Relaxed structures: Pnma Ni2Si(001) on Pnma BaCl2(100)

5 cells of Ni2Si(001) on 2 of BaCl2(100), with [100] along [010]; the film is strained by +1.9% and −4.2% in the plane and +1.1% along its normal. The learned potential PET-MAD placed the film on the substrate, for up to three pairs of terminations. DFT then relaxed up to 6 Å on each side of the interface, with the rest of the substrate held and the rest of the film rigid, and the same atoms of each slab alone.

The interface (20 Ba, 40 Cl, 80 Ni and 40 Si atoms), relaxed in r2SCAN+rVV10:
180
Lattice="4.7076 0 0 0 18.8447 0 0 0 48" pbc="T T F"
Cl 1.181 3.008 7.342
Cl 1.181 12.431 7.342
Cl 1.178 8.67 7.593
Cl 1.178 18.093 7.593
Ba 3.529 1.213 8.566
Ba 3.529 10.636 8.566
Ba 1.175 5.857 8.84
Ba 1.175 15.279 8.84
Cl 3.528 4.163 9.638
Cl 3.528 13.586 9.638
Cl 3.533 7.834 10.374
Cl 3.533 17.256 10.374
Cl 1.178 1.58 10.926
Cl 1.178 11.003 10.926
Cl 1.177 5.383 11.878
Cl 1.177 14.805 11.878
Ba 3.531 3.592 12.687
Ba 1.177 8.303 12.67
Ba 3.531 13.014 12.687
Ba 1.177 17.725 12.67
Cl 3.531 0.652 13.51
Cl 3.531 10.074 13.51
Cl 3.531 6.326 14.403
Cl 3.531 15.748 14.403
Cl 1.177 3.096 14.866
Cl 1.177 12.519 14.866
Cl 1.177 8.771 15.759
Cl 1.177 18.193 15.759
Ba 3.531 1.12 16.599
Ba 1.177 5.831 16.582
Ba 3.531 10.542 16.599
Ba 1.177 15.253 16.582
Cl 3.531 4.059 17.422
Cl 3.531 13.482 17.422
Cl 3.531 7.808 18.315
Cl 3.531 17.23 18.315
Cl 1.177 1.615 18.777
Cl 1.177 11.037 18.777
Cl 1.177 5.363 19.671
Cl 1.177 14.785 19.671
Ba 3.531 3.592 20.51
Ba 1.177 8.303 20.493
Ba 3.531 13.014 20.51
Ba 1.177 17.725 20.493
Cl 3.53 10.092 21.285
Cl 3.535 0.67 21.395
Cl 3.552 6.362 22.161
Cl 3.543 15.72 22.167
Cl 1.197 12.492 22.73
Cl 1.227 3.142 22.837
Cl 1.162 8.907 23.481
Cl 1.172 18.287 23.632
Ba 1.22 5.984 24.38
Ba 3.501 10.538 24.382
Ba 1.203 15.19 24.364
Ba 3.491 1.151 24.578
Cl 3.614 4.281 25.386
Cl 3.59 13.295 25.409
Cl 3.529 7.779 25.58
Cl 3.558 16.754 25.553
Ni 4.554 12.493 27.341
Ni 4.591 4.799 27.402
Ni 4.58 8.594 27.382
Ni 4.612 16.254 27.446
Ni 4.623 1.114 27.544
Si 0.963 10.548 27.842
Si 1.085 2.958 27.937
Si 0.983 6.712 28.027
Si 0.997 14.345 28.017
Si 1.079 18.11 27.969
Ni 3.242 10.539 28.346
Ni 3.306 2.959 28.431
Ni 3.263 6.745 28.44
Ni 3.309 18.108 28.438
Ni 3.265 14.33 28.454
Ni 1.712 4.849 29.127
Ni 1.656 8.667 29.094
Ni 1.663 12.41 29.081
Ni 1.776 1.112 29.205
Ni 1.705 16.215 29.154
Si 3.938 4.876 29.609
Si 3.888 8.67 29.587
Si 3.9 12.404 29.569
Si 3.928 16.196 29.636
Si 3.952 1.114 29.688
Ni 0.433 2.994 30.276
Ni 0.393 6.777 30.301
Ni 0.397 10.541 30.254
Ni 0.395 14.288 30.303
Ni 0.426 18.08 30.294
Ni 2.746 10.536 30.833
Ni 2.774 3.004 30.874
Ni 2.744 6.771 30.872
Ni 2.743 14.305 30.879
Ni 2.768 18.07 30.88
Si 1.583 1.117 31.513
Si 1.569 4.888 31.477
Si 1.564 8.659 31.46
Si 1.561 12.415 31.454
Si 1.569 16.186 31.493
Ni 4.05 4.886 31.927
Ni 4.041 8.659 31.917
Ni 4.037 12.414 31.911
Ni 4.052 16.188 31.937
Ni 4.061 1.115 31.957
Ni 0.974 3.009 32.733
Ni 0.971 6.774 32.735
Ni 0.974 10.539 32.718
Ni 0.97 14.298 32.738
Ni 0.973 18.073 32.739
Si 3.435 2.999 33.148
Si 3.435 6.768 33.148
Si 3.435 10.537 33.148
Si 3.435 14.306 33.148
Si 3.435 18.075 33.148
Ni 2.281 1.119 33.794
Ni 2.281 4.888 33.794
Ni 2.281 8.657 33.794
Ni 2.281 12.426 33.794
Ni 2.281 16.195 33.794
Ni 4.634 1.117 34.396
Ni 4.634 4.886 34.396
Ni 4.634 8.655 34.396
Ni 4.634 12.424 34.396
Ni 4.634 16.193 34.396
Si 1.08 2.997 35.042
Si 1.08 6.766 35.042
Si 1.08 10.535 35.042
Si 1.08 14.304 35.042
Si 1.08 18.073 35.042
Ni 3.325 3.014 35.463
Ni 3.325 6.783 35.463
Ni 3.325 10.552 35.463
Ni 3.325 14.321 35.463
Ni 3.325 18.09 35.463
Ni 1.72 1.12 36.251
Ni 1.72 4.889 36.251
Ni 1.72 8.658 36.251
Ni 1.72 12.427 36.251
Ni 1.72 16.195 36.251
Si 3.967 1.125 36.697
Si 3.967 4.894 36.697
Si 3.967 8.663 36.697
Si 3.967 12.432 36.697
Si 3.967 16.201 36.697
Ni 0.424 3.007 37.321
Ni 0.424 6.776 37.321
Ni 0.424 10.545 37.321
Ni 0.424 14.314 37.321
Ni 0.424 18.083 37.321
Ni 2.782 3.009 37.882
Ni 2.782 6.777 37.882
Ni 2.782 10.546 37.882
Ni 2.782 14.315 37.882
Ni 2.782 18.084 37.882
Si 1.599 1.123 38.548
Si 1.599 4.892 38.548
Si 1.599 8.661 38.548
Si 1.599 12.43 38.548
Si 1.599 16.199 38.548
Ni 4.097 1.125 39.039
Ni 4.097 4.894 39.039
Ni 4.097 8.663 39.039
Ni 4.097 12.432 39.039
Ni 4.097 16.201 39.039
Ni 0.926 3.009 39.769
Ni 0.926 6.778 39.769
Ni 0.926 10.547 39.769
Ni 0.926 14.315 39.769
Ni 0.926 18.084 39.769
Si 3.362 3.008 40.203
Si 3.362 6.777 40.203
Si 3.362 10.546 40.203
Si 3.362 14.315 40.203
Si 3.362 18.084 40.203
Ni 2.216 1.124 40.694
Ni 2.216 4.893 40.694
Ni 2.216 8.662 40.694
Ni 2.216 12.431 40.694
Ni 2.216 16.2 40.694

The strained slab of Pnma Ni2Si(001) alone (80 Ni and 40 Si atoms), relaxed in r2SCAN+rVV10:
120
Lattice="4.7076 0 0 0 18.8447 0 0 0 26.88" pbc="T T F"
Ni 4.518 1.118 6.824
Ni 4.518 4.887 6.824
Ni 4.518 8.656 6.824
Ni 4.518 12.425 6.824
Ni 4.518 16.194 6.824
Si 0.979 3.002 7.272
Si 0.979 6.771 7.272
Si 0.979 10.54 7.272
Si 0.979 14.309 7.272
Si 0.979 18.078 7.272
Ni 3.226 3.002 7.754
Ni 3.226 6.771 7.754
Ni 3.226 10.54 7.754
Ni 3.226 14.309 7.754
Ni 3.226 18.078 7.754
Ni 1.69 1.118 8.478
Ni 1.69 4.887 8.478
Ni 1.69 8.656 8.478
Ni 1.69 12.425 8.478
Ni 1.69 16.194 8.478
Si 3.897 1.118 8.965
Si 3.897 4.887 8.965
Si 3.897 8.656 8.965
Si 3.897 12.425 8.965
Si 3.897 16.194 8.965
Ni 0.392 3.002 9.625
Ni 0.392 6.771 9.625
Ni 0.392 10.54 9.625
Ni 0.392 14.309 9.625
Ni 0.392 18.078 9.625
Ni 2.738 3.002 10.203
Ni 2.738 6.77 10.203
Ni 2.738 10.54 10.203
Ni 2.738 14.308 10.203
Ni 2.738 18.077 10.203
Si 1.548 1.118 10.821
Si 1.548 4.887 10.821
Si 1.548 8.655 10.821
Si 1.548 12.425 10.821
Si 1.548 16.193 10.821
Ni 4.026 1.117 11.271
Ni 4.026 4.886 11.271
Ni 4.026 8.654 11.271
Ni 4.026 12.423 11.271
Ni 4.026 16.192 11.271
Ni 0.95 3.003 12.071
Ni 0.95 6.772 12.071
Ni 0.95 10.541 12.071
Ni 0.95 14.309 12.071
Ni 0.95 18.078 12.071
Si 3.414 3.001 12.491
Si 3.414 6.77 12.491
Si 3.414 10.539 12.491
Si 3.414 14.308 12.491
Si 3.414 18.077 12.491
Ni 2.259 1.122 13.136
Ni 2.259 4.891 13.136
Ni 2.259 8.659 13.136
Ni 2.259 12.428 13.136
Ni 2.259 16.197 13.136
Ni 4.612 1.119 13.739
Ni 4.612 4.888 13.739
Ni 4.612 8.657 13.739
Ni 4.612 12.426 13.739
Ni 4.612 16.195 13.739
Si 1.058 2.999 14.385
Si 1.058 6.768 14.385
Si 1.058 10.537 14.385
Si 1.058 14.306 14.385
Si 1.058 18.075 14.385
Ni 3.303 3.016 14.806
Ni 3.303 6.785 14.806
Ni 3.303 10.554 14.806
Ni 3.303 14.323 14.806
Ni 3.303 18.092 14.806
Ni 1.698 1.122 15.593
Ni 1.698 4.891 15.593
Ni 1.698 8.66 15.593
Ni 1.698 12.429 15.593
Ni 1.698 16.198 15.593
Si 3.945 1.127 16.04
Si 3.945 4.896 16.04
Si 3.945 8.665 16.04
Si 3.945 12.434 16.04
Si 3.945 16.203 16.04
Ni 0.403 3.009 16.663
Ni 0.403 6.778 16.663
Ni 0.403 10.547 16.663
Ni 0.403 14.316 16.663
Ni 0.403 18.085 16.663
Ni 2.761 3.011 17.225
Ni 2.761 6.78 17.225
Ni 2.761 10.548 17.225
Ni 2.761 14.318 17.225
Ni 2.761 18.086 17.225
Si 1.577 1.125 17.891
Si 1.577 4.894 17.891
Si 1.577 8.663 17.891
Si 1.577 12.432 17.891
Si 1.577 16.201 17.891
Ni 4.075 1.127 18.382
Ni 4.075 4.896 18.382
Ni 4.075 8.665 18.382
Ni 4.075 12.434 18.382
Ni 4.075 16.203 18.382
Ni 0.904 3.011 19.111
Ni 0.904 6.78 19.111
Ni 0.904 10.549 19.111
Ni 0.904 14.318 19.111
Ni 0.904 18.087 19.111
Si 3.34 3.01 19.546
Si 3.34 6.779 19.546
Si 3.34 10.548 19.546
Si 3.34 14.317 19.546
Si 3.34 18.086 19.546
Ni 2.194 1.126 20.037
Ni 2.194 4.895 20.037
Ni 2.194 8.664 20.037
Ni 2.194 12.433 20.037
Ni 2.194 16.202 20.037

The interface (20 Ba, 40 Cl, 80 Ni and 40 Si atoms), relaxed in r2SCAN+rVV10:
180
Lattice="4.7076 0 0 0 18.8447 0 0 0 48" pbc="T T F"
Cl 1.181 3.008 7.352
Cl 1.181 12.431 7.352
Cl 1.178 8.67 7.603
Cl 1.178 18.093 7.603
Ba 3.529 1.213 8.576
Ba 3.529 10.636 8.576
Ba 1.175 5.857 8.85
Ba 1.175 15.279 8.85
Cl 3.528 4.163 9.648
Cl 3.528 13.586 9.648
Cl 3.533 7.834 10.384
Cl 3.533 17.256 10.384
Cl 1.178 1.58 10.936
Cl 1.178 11.003 10.936
Cl 1.177 5.383 11.888
Cl 1.177 14.805 11.888
Ba 3.531 3.592 12.697
Ba 1.177 8.303 12.681
Ba 3.531 13.014 12.697
Ba 1.177 17.725 12.681
Cl 3.531 0.652 13.52
Cl 3.531 10.074 13.52
Cl 3.531 6.326 14.413
Cl 3.531 15.748 14.413
Cl 1.177 3.096 14.876
Cl 1.177 12.519 14.876
Cl 1.177 8.771 15.769
Cl 1.177 18.193 15.769
Ba 3.531 1.12 16.609
Ba 1.177 5.831 16.592
Ba 3.531 10.542 16.609
Ba 1.177 15.253 16.592
Cl 3.531 4.059 17.432
Cl 3.531 13.482 17.432
Cl 3.531 7.808 18.325
Cl 3.531 17.23 18.325
Cl 1.177 1.615 18.788
Cl 1.177 11.037 18.788
Cl 1.177 5.363 19.681
Cl 1.177 14.785 19.681
Ba 3.531 3.592 20.52
Ba 1.177 8.303 20.504
Ba 3.531 13.014 20.52
Ba 1.177 17.725 20.504
Cl 3.526 0.671 21.35
Cl 3.523 10.09 21.328
Cl 3.509 6.335 22.197
Cl 3.51 15.725 22.189
Cl 1.161 3.115 22.808
Cl 1.155 12.519 22.782
Cl 1.15 8.903 23.538
Cl 1.16 18.313 23.569
Ba 3.51 10.541 24.437
Ba 1.127 15.264 24.446
Ba 3.521 1.153 24.459
Ba 1.131 5.92 24.451
Cl 3.49 4.133 25.36
Cl 3.474 13.384 25.396
Cl 3.477 7.668 25.547
Cl 3.486 16.942 25.493
Ni 3.628 4.824 27.603
Ni 3.575 8.62 27.606
Ni 3.582 12.527 27.578
Ni 3.622 16.248 27.644
Ni 3.669 1.13 27.766
Si 1.392 1.128 27.914
Si 1.374 4.9 28.047
Si 1.325 8.692 28.007
Si 1.334 12.437 27.994
Si 1.373 16.211 28.07
Ni 0.171 10.568 28.563
Ni 0.259 2.998 28.68
Ni 0.243 6.784 28.656
Ni 0.244 14.329 28.662
Ni 0.259 18.108 28.693
Ni 2.525 10.562 28.977
Ni 2.581 3.011 29.103
Ni 2.57 6.774 29.11
Ni 2.57 14.34 29.112
Ni 2.583 18.102 29.119
Si 3.794 4.908 29.825
Si 3.786 8.685 29.824
Si 3.785 12.432 29.805
Si 3.796 16.206 29.858
Si 3.776 1.137 29.956
Ni 1.347 1.138 30.291
Ni 1.341 4.898 30.337
Ni 1.351 8.683 30.308
Ni 1.35 12.431 30.302
Ni 1.343 16.216 30.351
Ni 4.443 10.56 31.034
Ni 4.426 3.035 31.086
Ni 4.431 6.794 31.066
Ni 4.433 14.315 31.07
Ni 4.428 18.087 31.094
Si 1.974 3.017 31.493
Si 1.976 6.794 31.494
Si 1.987 10.557 31.482
Si 1.977 14.316 31.496
Si 1.976 18.101 31.498
Ni 3.141 4.911 32.14
Ni 3.151 8.684 32.125
Ni 3.151 12.429 32.122
Ni 3.14 16.202 32.148
Ni 3.127 1.138 32.177
Ni 0.776 1.133 32.747
Ni 0.784 4.903 32.77
Ni 0.791 8.67 32.757
Ni 0.79 12.437 32.755
Ni 0.783 16.205 32.776
Si 4.327 3.021 33.396
Si 4.327 6.79 33.396
Si 4.327 10.558 33.396
Si 4.327 14.327 33.396
Si 4.327 18.096 33.396
Ni 2.082 3.005 33.817
Ni 2.082 6.774 33.817
Ni 2.082 10.543 33.817
Ni 2.082 14.312 33.817
Ni 2.082 18.081 33.817
Ni 3.694 1.121 34.616
Ni 3.694 4.89 34.616
Ni 3.694 8.659 34.616
Ni 3.694 12.428 34.616
Ni 3.694 16.197 34.616
Si 1.45 1.104 35.038
Si 1.45 4.873 35.038
Si 1.45 8.642 35.038
Si 1.45 12.411 35.038
Si 1.45 16.18 35.038
Ni 0.295 2.994 35.683
Ni 0.295 6.763 35.683
Ni 0.295 10.532 35.683
Ni 0.295 14.301 35.683
Ni 0.295 18.07 35.683
Ni 2.653 2.991 36.241
Ni 2.653 6.76 36.241
Ni 2.653 10.529 36.241
Ni 2.653 14.298 36.241
Ni 2.653 18.067 36.241
Si 3.789 1.106 36.948
Si 3.789 4.875 36.948
Si 3.789 8.644 36.948
Si 3.789 12.413 36.948
Si 3.789 16.182 36.948
Ni 1.353 1.106 37.333
Ni 1.353 4.875 37.333
Ni 1.353 8.644 37.333
Ni 1.353 12.413 37.333
Ni 1.353 16.182 37.333
Ni 4.437 2.99 38.121
Ni 4.437 6.759 38.121
Ni 4.437 10.528 38.121
Ni 4.437 14.297 38.121
Ni 4.437 18.066 38.121
Si 2.028 2.99 38.496
Si 2.028 6.758 38.496
Si 2.028 10.527 38.496
Si 2.028 14.296 38.496
Si 2.028 18.065 38.496
Ni 3.167 1.105 39.356
Ni 3.167 4.874 39.356
Ni 3.167 8.643 39.356
Ni 3.167 12.412 39.356
Ni 3.167 16.181 39.356
Ni 0.787 1.105 39.736
Ni 0.787 4.874 39.736
Ni 0.787 8.643 39.736
Ni 0.787 12.412 39.736
Ni 0.787 16.181 39.736
Si 4.351 2.99 40.438
Si 4.351 6.759 40.438
Si 4.351 10.528 40.438
Si 4.351 14.296 40.438
Si 4.351 18.065 40.438
Ni 2.057 2.99 40.678
Ni 2.057 6.759 40.678
Ni 2.057 10.528 40.678
Ni 2.057 14.297 40.678
Ni 2.057 18.066 40.678

The strained slab of Pnma Ni2Si(001) alone (80 Ni and 40 Si atoms), relaxed in r2SCAN+rVV10:
120
Lattice="4.7076 0 0 0 18.8447 0 0 0 26.88" pbc="T T F"
Ni 3.642 1.133 6.955
Ni 3.642 4.901 6.955
Ni 3.642 8.671 6.955
Ni 3.642 12.439 6.955
Ni 3.642 16.208 6.955
Si 1.36 1.133 7.191
Si 1.36 4.902 7.191
Si 1.36 8.671 7.191
Si 1.36 12.44 7.191
Si 1.36 16.209 7.191
Ni 0.232 3.017 7.888
Ni 0.232 6.786 7.888
Ni 0.232 10.555 7.888
Ni 0.232 14.324 7.888
Ni 0.232 18.093 7.888
Ni 2.562 3.018 8.272
Ni 2.561 6.787 8.271
Ni 2.562 10.556 8.272
Ni 2.561 14.324 8.271
Ni 2.561 18.093 8.272
Si 3.762 1.133 9.132
Si 3.762 4.902 9.132
Si 3.762 8.671 9.132
Si 3.762 12.44 9.132
Si 3.762 16.209 9.132
Ni 1.338 1.133 9.525
Ni 1.338 4.902 9.525
Ni 1.338 8.671 9.525
Ni 1.338 12.44 9.525
Ni 1.338 16.209 9.525
Ni 4.424 3.018 10.302
Ni 4.424 6.787 10.302
Ni 4.424 10.556 10.302
Ni 4.424 14.325 10.302
Ni 4.424 18.094 10.302
Si 1.967 3.017 10.71
Si 1.967 6.786 10.71
Si 1.967 10.555 10.71
Si 1.967 14.324 10.71
Si 1.967 18.093 10.71
Ni 3.119 1.132 11.377
Ni 3.119 4.901 11.377
Ni 3.119 8.67 11.377
Ni 3.119 12.439 11.377
Ni 3.119 16.208 11.377
Ni 0.765 1.131 11.982
Ni 0.765 4.9 11.981
Ni 0.765 8.669 11.982
Ni 0.765 12.438 11.982
Ni 0.765 16.206 11.982
Si 4.307 3.02 12.623
Si 4.307 6.789 12.623
Si 4.307 10.558 12.623
Si 4.307 14.326 12.623
Si 4.307 18.095 12.623
Ni 2.062 3.004 13.044
Ni 2.062 6.773 13.044
Ni 2.062 10.542 13.044
Ni 2.062 14.311 13.044
Ni 2.062 18.08 13.044
Ni 3.673 1.12 13.842
Ni 3.673 4.889 13.842
Ni 3.673 8.658 13.842
Ni 3.673 12.427 13.842
Ni 3.673 16.196 13.842
Si 1.429 1.103 14.264
Si 1.429 4.872 14.264
Si 1.429 8.641 14.264
Si 1.429 12.41 14.264
Si 1.429 16.179 14.264
Ni 0.275 2.993 14.909
Ni 0.275 6.762 14.909
Ni 0.275 10.531 14.909
Ni 0.275 14.3 14.909
Ni 0.275 18.069 14.909
Ni 2.632 2.99 15.468
Ni 2.632 6.759 15.468
Ni 2.632 10.528 15.468
Ni 2.632 14.297 15.468
Ni 2.632 18.066 15.468
Si 3.768 1.105 16.175
Si 3.768 4.874 16.175
Si 3.768 8.643 16.175
Si 3.768 12.412 16.175
Si 3.768 16.181 16.175
Ni 1.332 1.105 16.559
Ni 1.332 4.874 16.559
Ni 1.332 8.643 16.559
Ni 1.332 12.412 16.559
Ni 1.332 16.181 16.559
Ni 4.416 2.99 17.347
Ni 4.416 6.758 17.347
Ni 4.416 10.527 17.347
Ni 4.416 14.296 17.347
Ni 4.416 18.065 17.347
Si 2.008 2.989 17.723
Si 2.008 6.758 17.723
Si 2.008 10.527 17.723
Si 2.008 14.295 17.723
Si 2.008 18.064 17.723
Ni 3.146 1.104 18.582
Ni 3.146 4.873 18.582
Ni 3.146 8.642 18.582
Ni 3.146 12.411 18.582
Ni 3.146 16.18 18.582
Ni 0.766 1.105 18.962
Ni 0.766 4.873 18.962
Ni 0.766 8.642 18.962
Ni 0.766 12.411 18.962
Ni 0.766 16.18 18.962
Si 4.33 2.989 19.664
Si 4.33 6.758 19.664
Si 4.33 10.527 19.664
Si 4.33 14.296 19.664
Si 4.33 18.064 19.664
Ni 2.037 2.989 19.904
Ni 2.037 6.758 19.904
Ni 2.037 10.527 19.904
Ni 2.037 14.296 19.904
Ni 2.037 18.065 19.904

The interface (20 Ba, 40 Cl, 80 Ni and 40 Si atoms), relaxed in r2SCAN+rVV10:
180
Lattice="4.7076 0 0 0 18.8447 0 0 0 48" pbc="T T F"
Cl 1.181 3.008 7.371
Cl 1.181 12.431 7.371
Cl 1.178 8.67 7.622
Cl 1.178 18.093 7.622
Ba 3.529 1.213 8.595
Ba 3.529 10.636 8.595
Ba 1.175 5.857 8.869
Ba 1.175 15.279 8.869
Cl 3.528 4.163 9.667
Cl 3.528 13.586 9.667
Cl 3.533 7.834 10.403
Cl 3.533 17.256 10.403
Cl 1.178 1.58 10.955
Cl 1.178 11.003 10.955
Cl 1.177 5.383 11.907
Cl 1.177 14.805 11.907
Ba 3.531 3.592 12.716
Ba 1.177 8.303 12.699
Ba 3.531 13.014 12.716
Ba 1.177 17.725 12.699
Cl 3.531 0.652 13.539
Cl 3.531 10.074 13.539
Cl 3.531 6.326 14.432
Cl 3.531 15.748 14.432
Cl 1.177 3.096 14.895
Cl 1.177 12.519 14.895
Cl 1.177 8.771 15.788
Cl 1.177 18.193 15.788
Ba 3.531 1.12 16.628
Ba 1.177 5.831 16.611
Ba 3.531 10.542 16.628
Ba 1.177 15.253 16.611
Cl 3.531 4.059 17.45
Cl 3.531 13.482 17.45
Cl 3.531 7.808 18.344
Cl 3.531 17.23 18.344
Cl 1.177 1.615 18.806
Cl 1.177 11.037 18.806
Cl 1.177 5.363 19.7
Cl 1.177 14.785 19.7
Ba 3.531 3.592 20.539
Ba 1.177 8.303 20.522
Ba 3.531 13.014 20.539
Ba 1.177 17.725 20.522
Cl 3.528 0.669 21.365
Cl 3.535 10.096 21.365
Cl 3.53 6.319 22.191
Cl 3.523 15.777 22.207
Cl 1.176 3.087 22.774
Cl 1.181 12.555 22.815
Cl 1.201 8.87 23.588
Cl 1.166 18.348 23.571
Ba 1.165 5.832 24.393
Ba 1.163 15.357 24.42
Ba 3.522 1.156 24.485
Ba 3.576 10.584 24.493
Cl 3.531 4.022 25.402
Cl 3.531 13.578 25.435
Cl 3.516 7.493 25.596
Cl 3.507 17.1 25.623
Si 1.464 10.56 27.524
Si 1.284 2.916 27.603
Si 1.292 14.29 27.741
Si 1.261 18.196 27.703
Ni 3.637 3.085 27.797
Si 1.273 6.842 27.793
Ni 3.643 6.829 27.808
Ni 3.665 14.276 27.802
Ni 3.613 18.026 27.784
Ni 3.818 10.565 27.945
Ni 0.688 4.873 28.645
Ni 0.447 1.154 28.712
Ni 0.668 8.751 28.743
Ni 0.668 12.388 28.728
Ni 0.684 16.227 28.675
Si 2.93 1.141 28.919
Si 3.173 4.928 29.103
Si 3.121 8.697 29.058
Si 3.128 12.43 29.055
Si 3.169 16.175 29.104
Ni 2.012 3.043 29.771
Ni 2.044 10.569 29.815
Ni 2.07 14.317 29.834
Ni 2.044 18.068 29.811
Ni 2.084 6.794 29.853
Ni 4.366 3.048 30.306
Ni 4.431 6.799 30.281
Ni 4.424 14.327 30.293
Ni 4.385 18.079 30.297
Ni 4.408 10.563 30.386
Si 0.857 1.141 30.991
Si 0.872 4.905 30.982
Si 0.886 8.676 31.036
Si 0.886 12.449 31.028
Si 0.874 16.216 30.997
Ni 3.119 1.141 31.36
Ni 3.137 4.924 31.439
Ni 3.139 8.673 31.419
Ni 3.138 12.454 31.416
Ni 3.139 16.202 31.44
Ni 1.492 3.022 32.209
Ni 1.5 6.783 32.239
Ni 1.504 10.564 32.241
Ni 1.504 14.339 32.238
Ni 1.494 18.106 32.219
Si 3.736 3.017 32.626
Si 3.75 6.799 32.634
Si 3.751 14.328 32.636
Si 3.738 18.111 32.622
Si 3.734 10.564 32.653
Ni 0.204 1.142 33.293
Ni 0.204 4.911 33.293
Ni 0.204 8.68 33.293
Ni 0.204 12.449 33.293
Ni 0.204 16.218 33.293
Ni 2.558 1.141 33.894
Ni 2.558 4.91 33.894
Ni 2.558 8.679 33.894
Ni 2.558 12.448 33.894
Ni 2.558 16.216 33.894
Si 1.403 3.021 34.542
Si 1.403 6.79 34.542
Si 1.403 10.558 34.542
Si 1.403 14.327 34.542
Si 1.403 18.096 34.542
Ni 3.865 3.036 34.962
Ni 3.865 6.805 34.962
Ni 3.865 10.574 34.962
Ni 3.865 14.343 34.962
Ni 3.865 18.112 34.962
Ni 0.754 1.142 35.748
Ni 0.754 4.911 35.748
Ni 0.754 8.68 35.748
Ni 0.754 12.449 35.748
Ni 0.754 16.218 35.748
Si 3.208 1.149 36.151
Si 3.208 4.918 36.151
Si 3.208 8.687 36.151
Si 3.208 12.456 36.151
Si 3.208 16.225 36.151
Ni 2.038 3.031 36.833
Ni 2.038 6.8 36.833
Ni 2.038 10.569 36.833
Ni 2.038 14.338 36.833
Ni 2.038 18.106 36.833
Ni 4.393 3.034 37.42
Ni 4.393 6.803 37.42
Ni 4.393 10.572 37.42
Ni 4.393 14.341 37.42
Ni 4.393 18.11 37.42
Si 0.848 1.149 38.057
Si 0.848 4.918 38.057
Si 0.848 8.687 38.057
Si 0.848 12.456 38.057
Si 0.848 16.225 38.057
Ni 3.078 1.149 38.4
Ni 3.078 4.918 38.4
Ni 3.078 8.687 38.4
Ni 3.078 12.456 38.4
Ni 3.078 16.225 38.4
Ni 1.455 3.034 39.311
Ni 1.455 6.803 39.311
Ni 1.455 10.572 39.311
Ni 1.455 14.341 39.311
Ni 1.455 18.11 39.311
Si 3.665 3.035 39.884
Si 3.665 6.804 39.884
Si 3.665 10.573 39.884
Si 3.665 14.342 39.884
Si 3.665 18.111 39.884
Ni 0.158 1.149 40.218
Ni 0.158 4.918 40.218
Ni 0.158 8.687 40.218
Ni 0.158 12.456 40.218
Ni 0.158 16.225 40.218
Ni 2.474 1.151 40.662
Ni 2.474 4.92 40.662
Ni 2.474 8.689 40.662
Ni 2.474 12.458 40.662
Ni 2.474 16.227 40.662

The strained slab of Pnma Ni2Si(001) alone (80 Ni and 40 Si atoms), relaxed in r2SCAN+rVV10:
120
Lattice="4.7076 0 0 0 18.8447 0 0 0 26.88" pbc="T T F"
Si 1.429 3.033 6.866
Si 1.429 6.802 6.866
Si 1.429 10.571 6.866
Si 1.429 14.34 6.866
Si 1.429 18.109 6.866
Ni 3.793 3.033 7.222
Ni 3.793 6.802 7.222
Ni 3.793 10.571 7.222
Ni 3.793 14.34 7.222
Ni 3.793 18.109 7.222
Ni 0.662 1.149 7.958
Ni 0.662 4.918 7.958
Ni 0.662 8.687 7.958
Ni 0.662 12.456 7.958
Ni 0.662 16.224 7.958
Si 3.113 1.149 8.312
Si 3.113 4.918 8.312
Si 3.113 8.687 8.312
Si 3.113 12.456 8.312
Si 3.113 16.224 8.312
Ni 2.026 3.033 9.082
Ni 2.026 6.802 9.082
Ni 2.026 10.571 9.082
Ni 2.026 14.34 9.082
Ni 2.026 18.109 9.082
Ni 4.392 3.033 9.642
Ni 4.392 6.802 9.642
Ni 4.392 10.57 9.642
Ni 4.392 14.339 9.642
Ni 4.392 18.108 9.642
Si 0.864 1.148 10.28
Si 0.864 4.917 10.28
Si 0.864 8.686 10.28
Si 0.864 12.455 10.28
Si 0.864 16.224 10.28
Ni 3.108 1.149 10.683
Ni 3.108 4.917 10.683
Ni 3.108 8.686 10.683
Ni 3.108 12.455 10.683
Ni 3.108 16.224 10.683
Ni 1.47 3.033 11.514
Ni 1.47 6.802 11.514
Ni 1.47 10.57 11.514
Ni 1.47 14.339 11.514
Ni 1.47 18.108 11.514
Si 3.704 3.033 11.925
Si 3.704 6.802 11.925
Si 3.704 10.571 11.925
Si 3.704 14.34 11.925
Si 3.704 18.109 11.925
Ni 0.173 1.15 12.573
Ni 0.173 4.919 12.573
Ni 0.173 8.688 12.573
Ni 0.173 12.456 12.573
Ni 0.173 16.225 12.573
Ni 2.527 1.148 13.174
Ni 2.527 4.917 13.174
Ni 2.527 8.686 13.174
Ni 2.527 12.455 13.174
Ni 2.527 16.224 13.174
Si 1.371 3.028 13.821
Si 1.371 6.797 13.821
Si 1.371 10.566 13.821
Si 1.371 14.335 13.821
Si 1.371 18.104 13.821
Ni 3.834 3.043 14.242
Ni 3.834 6.812 14.242
Ni 3.834 10.581 14.242
Ni 3.834 14.35 14.242
Ni 3.834 18.119 14.242
Ni 0.723 1.15 15.028
Ni 0.723 4.918 15.028
Ni 0.723 8.688 15.028
Ni 0.723 12.456 15.028
Ni 0.723 16.225 15.028
Si 3.177 1.157 15.43
Si 3.177 4.926 15.43
Si 3.177 8.695 15.43
Si 3.177 12.464 15.43
Si 3.177 16.233 15.43
Ni 2.006 3.038 16.113
Ni 2.006 6.807 16.113
Ni 2.006 10.576 16.113
Ni 2.006 14.345 16.113
Ni 2.006 18.114 16.113
Ni 4.361 3.041 16.7
Ni 4.361 6.81 16.7
Ni 4.361 10.579 16.7
Ni 4.361 14.348 16.7
Ni 4.361 18.117 16.7
Si 0.817 1.157 17.337
Si 0.817 4.926 17.337
Si 0.817 8.695 17.337
Si 0.817 12.464 17.337
Si 0.817 16.233 17.337
Ni 3.046 1.157 17.68
Ni 3.046 4.926 17.68
Ni 3.046 8.694 17.68
Ni 3.046 12.463 17.68
Ni 3.046 16.232 17.68
Ni 1.424 3.042 18.591
Ni 1.424 6.811 18.591
Ni 1.424 10.58 18.591
Ni 1.424 14.349 18.591
Ni 1.424 18.117 18.591
Si 3.633 3.042 19.164
Si 3.633 6.811 19.164
Si 3.633 10.58 19.164
Si 3.633 14.349 19.164
Si 3.633 18.118 19.164
Ni 0.126 1.157 19.497
Ni 0.126 4.926 19.497
Ni 0.126 8.695 19.497
Ni 0.126 12.464 19.497
Ni 0.126 16.233 19.497
Ni 2.442 1.158 19.942
Ni 2.442 4.927 19.942
Ni 2.442 8.696 19.942
Ni 2.442 12.465 19.942
Ni 2.442 16.234 19.942
